Relaxed crystal structures

PrNiAs2 (P4/nmm), relaxed in PBEsol:
{"group": "P4/nmm", "origin": 2, "cell": {"a": 3.949, "c": 9.858}, "sites": [["Pr", "2c", 0.25, 0.25, 0.2579], ["Ni", "2a", 0.75, 0.25, 0], ["As", "2b", 0.75, 0.25, 0.5], ["As", "2c", 0.25, 0.25, 0.8704]]}

PrNiAs2 (P21/m), relaxed in r2SCAN:
{"group": "P2_1/m", "cell": {"a": 4.01, "b": 3.992, "c": 9.965, "beta": 91.18}, "sites": [["Pr", "2e", 0.2635, 0.25, 0.2555], ["Ni", "2e", 0.7487, 0.25, 0.0001], ["As", "2e", 0.7937, 0.25, 0.4974], ["As", "2e", 0.2421, 0.25, 0.8734]]}

YbNiBi2 (P4/nmm), relaxed in PBEsol:
{"group": "P4/nmm", "origin": 2, "cell": {"a": 4.474, "c": 9.264}, "sites": [["Yb", "2c", 0.25, 0.25, 0.2268], ["Ni", "2a", 0.75, 0.25, 0], ["Bi", "2b", 0.75, 0.25, 0.5], ["Bi", "2c", 0.25, 0.25, 0.8487]]}

AcNiBi2 (P4/nmm), relaxed in PBEsol:
{"group": "P4/nmm", "origin": 2, "cell": {"a": 4.615, "c": 10.168}, "sites": [["Ac", "2c", 0.25, 0.25, 0.232], ["Ni", "2a", 0.75, 0.25, 0], ["Bi", "2b", 0.75, 0.25, 0.5], ["Bi", "2c", 0.25, 0.25, 0.8724]]}
